Relaxed structures from a DFT study of the aqueous cleavage of the In-N bond of In(OH)2(H2O)-NHIn(OH)2(H2O) (a cluster model of InN) by OH⁻; 3 further explicit waters, hydrolysis

They can include metastable forms and fragments. Learned potentials proposed many of the starting structures.

The reactants' complex (16 H, 2 In, 1 N and 10 O atoms, charge -1, singlet), relaxed in B3LYP-D4 in a continuum of water:
29
pbc="F F F"
O -3.354 1.376 -1.846
In -1.499 0.745 -1.204
O -0.142 2.307 -1.449
O -0.841 -0.996 -2.172
N -1.243 0.085 0.829
In 0.685 -0.815 1.397
O 1.428 -1.089 -0.808
O 2.083 0.772 1.384
O 0.595 -0.781 3.522
O 2.437 1.437 -1.204
O 0.549 -2.909 1.208
O 0.493 3.02 1.159
O -1.442 -3.225 -0.645
H -3.977 0.635 -1.786
H -0.432 2.946 -2.116
H -0.87 -0.939 -3.139
H 0.634 -1.16 -1.414
H -1.978 -0.596 1.045
H 1.868 -0.246 -1.083
H 2.62 0.772 2.19
H -0.731 -3.144 0.044
H 0.209 -1.611 3.839
H 2.469 1.334 -0.219
H 0.291 -3.274 2.068
H 1.538 1.819 -1.369
H 1.078 2.242 1.331
H 0.216 2.881 0.224
H -1.407 0.876 1.46
H -1.277 -2.463 -1.247

The products' complex (16 H, 2 In, 1 N and 10 O atoms, charge -1, singlet), relaxed in B3LYP-D4 in a continuum of water:
29
pbc="F F F"
O 1.946 -1.224 -1.073
In 0.239 -1.943 -0.094
O -0.988 -0.812 -1.697
O -0.715 -3.664 -0.779
N -0.997 -0.831 1.397
In 0.608 2.256 -0.421
O 1.13 4.257 -0.371
O -1.206 1.917 0.569
O 0.107 1.497 -2.31
O 2.176 1.153 0.343
O -3.137 0.567 -0.675
O 1.368 -2.663 1.577
O 2.066 -0.259 2.696
H 1.713 -0.923 -1.964
H -1.851 -0.462 -1.361
H 2.154 -3.136 1.268
H -0.439 -4.411 -0.226
H -1.957 -1.185 1.415
H 0.359 4.792 -0.616
H -1.403 2.616 1.21
H -0.509 0.028 -1.992
H 0.897 1.446 -2.87
H -1.048 0.187 1.198
H -2.487 1.176 -0.223
H -0.608 -0.951 2.335
H 2.188 0.316 -0.184
H -3.542 1.099 -1.375
H 1.852 -1.158 2.334
H 2.084 0.316 1.889
